Relaxed structures from a DFT study of the aqueous cleavage of the Si-Ge bond of SiHF2-GeH3 (a cluster model of SiGe) by HF; 3 further explicit waters

They can include metastable forms and fragments. Learned potentials proposed many of the starting structures.

The reactants' complex (3 F, 1 Ge, 11 H, 3 O and 1 Si atoms, singlet), relaxed in B3LYP-D4 in a continuum of water:
19
pbc="F F F"
F 1.932 1.468 -1.571
Si 1.201 0.018 -1.618
F 2.106 -0.73 -2.766
Ge -1.004 0.098 -2.519
F -0.155 -1.657 2.875
O -1.713 -0.914 1.177
O 1.344 0.693 2.598
O -0.131 1.098 0.357
H 1.524 -0.747 -0.404
H -0.959 -0.168 -4.036
H -1.857 -0.994 -1.847
H -1.645 1.472 -2.261
H -0.825 -1.393 2.153
H -1.243 -0.125 0.792
H -1.81 -1.539 0.439
H 0.946 -0.179 2.802
H 2.278 0.505 2.413
H -0.443 2.01 0.254
H 0.455 1.086 1.159

The products' complex (3 F, 1 Ge, 11 H, 3 O and 1 Si atoms, singlet), relaxed in B3LYP-D4 in a continuum of water:
19
pbc="F F F"
F -2.007 -1.056 1.242
Si -1.259 -1.849 0.015
F 0.173 -1.956 0.98
Ge -1.029 2.474 0.02
F -2.662 -1.708 -0.952
O 2.265 -0.336 1.466
O -0.389 -0.914 -1.097
O 1.861 0.209 -0.944
H -1.331 -3.32 -0.034
H -2.313 1.735 -0.389
H -0.317 1.702 1.142
H -1.387 3.887 0.517
H 2.135 0.05 0.059
H 1.531 -0.99 1.494
H 3.077 -0.84 1.638
H -0.912 -0.6 -1.851
H -0.094 2.591 -1.197
H 1.732 1.167 -1.074
H 0.925 -0.246 -1.038

An intermediate (3 F, 1 Ge, 11 H, 3 O and 1 Si atoms, singlet), relaxed in B3LYP-D4 in a continuum of water:
19
pbc="F F F"
F -3.456 -0.87 0.229
Si -2.118 -0.35 -0.714
F -2.151 1.136 0.042
Ge -0.682 -1.996 0.273
F -0.734 0.266 -1.699
O 1.337 1.292 -0.607
O 2.904 -0.54 0.261
O 0.037 2.276 1.358
H -2.894 -0.439 -1.969
H -1.427 -3.308 0.612
H -0.106 -1.462 1.608
H 0.532 -2.373 -0.608
H 0.576 0.86 -1.105
H 0.897 1.738 0.211
H 1.966 0.551 -0.275
H 3.7 -0.642 -0.286
H 2.451 -1.399 0.212
H 0.023 3.246 1.401
H -0.856 2.015 1.057

An intermediate (3 F, 1 Ge, 11 H, 3 O and 1 Si atoms, singlet), relaxed in B3LYP-D4 in a continuum of water:
19
pbc="F F F"
F 1.614 0.115 -0.91
Si 1.454 1.68 -0.672
F 1.088 1.896 0.864
Ge -2.229 1 -0.711
F 2.909 2.3 -0.862
O 0.683 -2.722 -0.85
O -0.813 -1.412 0.822
O 0.683 -0.439 2.711
H 0.501 2.299 -1.574
H -3.816 0.944 -0.65
H -2.078 2.527 -0.297
H -2.108 1.228 -2.28
H -1.24 -0.586 0.304
H -0.235 -1.923 0.158
H 0.168 -3.271 -1.464
H -0.207 -1.04 1.553
H 1.141 -2.076 -1.413
H 1.495 -0.956 2.844
H 0.99 0.438 2.426
